Relaxed structures: Fm-3m Co2MnGa(100) on P-6m2 NbN(10-10)

1 cell of Co2MnGa(100) on 2 of NbN(10-10), with [01-1] along [1-213]; the film is strained by +4.2% and +1.5% in the plane and −3.1% along its normal. The learned potential PET-MAD placed the film on the substrate, for up to three pairs of terminations. DFT then relaxed up to 6 Å on each side of the interface, with the rest of the substrate held and the rest of the film rigid, and the same atoms of each slab alone.

The interface (10 Co, 5 Ga, 5 Mn, 10 N and 10 Nb atoms), relaxed in r2SCAN+rVV10:
40
Lattice="2.8728 2.9481 0 -2.8728 2.9481 0 0 0 38.4" pbc="T T F"
Nb 0 2.946 6.645
Nb 0 5.895 6.645
N -1.439 4.419 7.487
N 1.434 4.419 7.487
Nb -0.001 1.473 9.172
Nb -0.001 4.421 9.172
N -1.439 2.947 10.033
N 1.434 2.947 10.033
Nb 0 0 11.736
Nb 0 2.948 11.736
N -1.436 1.474 12.587
N 1.436 1.474 12.587
Nb 0 1.474 14.29
Nb 0 4.422 14.29
N -1.436 2.947 15.144
N 1.436 2.95 15.144
Nb 0 0.001 16.855
Nb 0 2.949 16.855
N -1.437 1.475 17.507
N 1.436 1.475 17.51
Mn 1.436 1.476 19.449
Ga -1.438 1.477 19.487
Co -0.002 0.003 20.801
Co -0.001 2.95 20.801
Mn -1.439 1.477 22.191
Ga 1.437 1.477 22.197
Co -0.001 0.005 23.568
Co -0.001 2.949 23.568
Ga -1.435 1.477 24.947
Mn 1.438 1.477 24.947
Co 0.001 0.003 26.318
Co 0.001 2.951 26.318
Mn -1.435 1.477 27.688
Ga 1.438 1.477 27.688
Co 0.001 0.003 29.059
Co 0.001 2.951 29.059
Ga -1.435 1.477 30.43
Mn 1.438 1.477 30.43
Co 0.001 0.003 31.801
Co 0.001 2.951 31.801

The strained slab of Fm-3m Co2MnGa(100) alone (10 Co, 5 Ga and 5 Mn atoms), relaxed in r2SCAN+rVV10:
20
Lattice="2.8728 2.9481 0 -2.8728 2.9481 0 0 0 25.6" pbc="T T F"
Mn 1.435 1.479 6.588
Ga -1.436 1.479 6.713
Co -0.001 0.005 7.95
Co 0 2.954 7.95
Mn -1.435 1.479 9.384
Ga 1.434 1.479 9.37
Co -0.001 0.003 10.733
Co -0.001 2.955 10.733
Ga -1.439 1.479 12.115
Mn 1.434 1.479 12.115
Co -0.003 0.005 13.485
Co -0.003 2.953 13.485
Mn -1.439 1.479 14.856
Ga 1.434 1.479 14.856
Co -0.003 0.005 16.227
Co -0.003 2.953 16.227
Ga -1.439 1.479 17.598
Mn 1.434 1.479 17.598
Co -0.003 0.005 18.968
Co -0.003 2.953 18.968

The strained slab of Fm-3m Co2MnGa(100) alone (10 Co, 5 Ga and 5 Mn atoms), relaxed in r2SCAN+rVV10:
20
Lattice="2.8728 2.9481 0 -2.8728 2.9481 0 0 0 25.6" pbc="T T F"
Co -1.44 1.528 6.444
Co -1.435 4.393 6.486
Ga -0.003 2.951 7.979
Mn 2.853 2.961 7.982
Co 1.42 4.433 9.329
Co 1.427 1.478 9.354
Mn -0.014 2.953 10.724
Ga 2.858 2.957 10.743
Co 1.421 1.481 12.115
Co 1.421 4.429 12.115
Ga -0.015 2.955 13.485
Mn 2.857 2.955 13.485
Co 1.421 1.481 14.856
Co 1.421 4.429 14.856
Mn -0.015 2.955 16.227
Ga 2.857 2.955 16.227
Co 1.421 1.481 17.598
Co 1.421 4.429 17.598
Ga -0.015 2.955 18.968
Mn 2.857 2.955 18.968
